Relaxed crystal structures

SrRh5P2 (Immm), relaxed in r2SCAN:
{"group": "Immm", "cell": {"a": 3.905, "b": 6.731, "c": 9.606}, "sites": [["Sr", "2a", 0, 0, 0], ["Rh", "2d", 0.5, 0, 0.5], ["Rh", "8l", 0, 0.1981, 0.3447], ["P", "4j", 0.5, 0, 0.265]]}

PrRh5P2 (Immm), relaxed in r2SCAN:
{"group": "Immm", "cell": {"a": 3.925, "b": 6.727, "c": 9.445}, "sites": [["Pr", "2a", 0, 0, 0], ["Rh", "2d", 0.5, 0, 0.5], ["Rh", "8l", 0, 0.2, 0.3485], ["P", "4j", 0.5, 0, 0.2603]]}

CaRh5As2 (Immm), relaxed in r2SCAN:
{"group": "Immm", "cell": {"a": 3.906, "b": 6.986, "c": 9.577}, "sites": [["Ca", "2a", 0, 0, 0], ["Rh", "2d", 0.5, 0, 0.5], ["Rh", "8l", 0, 0.195, 0.3528], ["As", "4j", 0.5, 0, 0.253]]}

ThRh5P2 (Immm), relaxed in r2SCAN:
{"group": "Immm", "cell": {"a": 3.927, "b": 6.72, "c": 9.42}, "sites": [["Th", "2a", 0, 0, 0], ["Rh", "2d", 0.5, 0, 0.5], ["Rh", "8l", 0, 0.2027, 0.3517], ["P", "4j", 0.5, 0, 0.259]]}
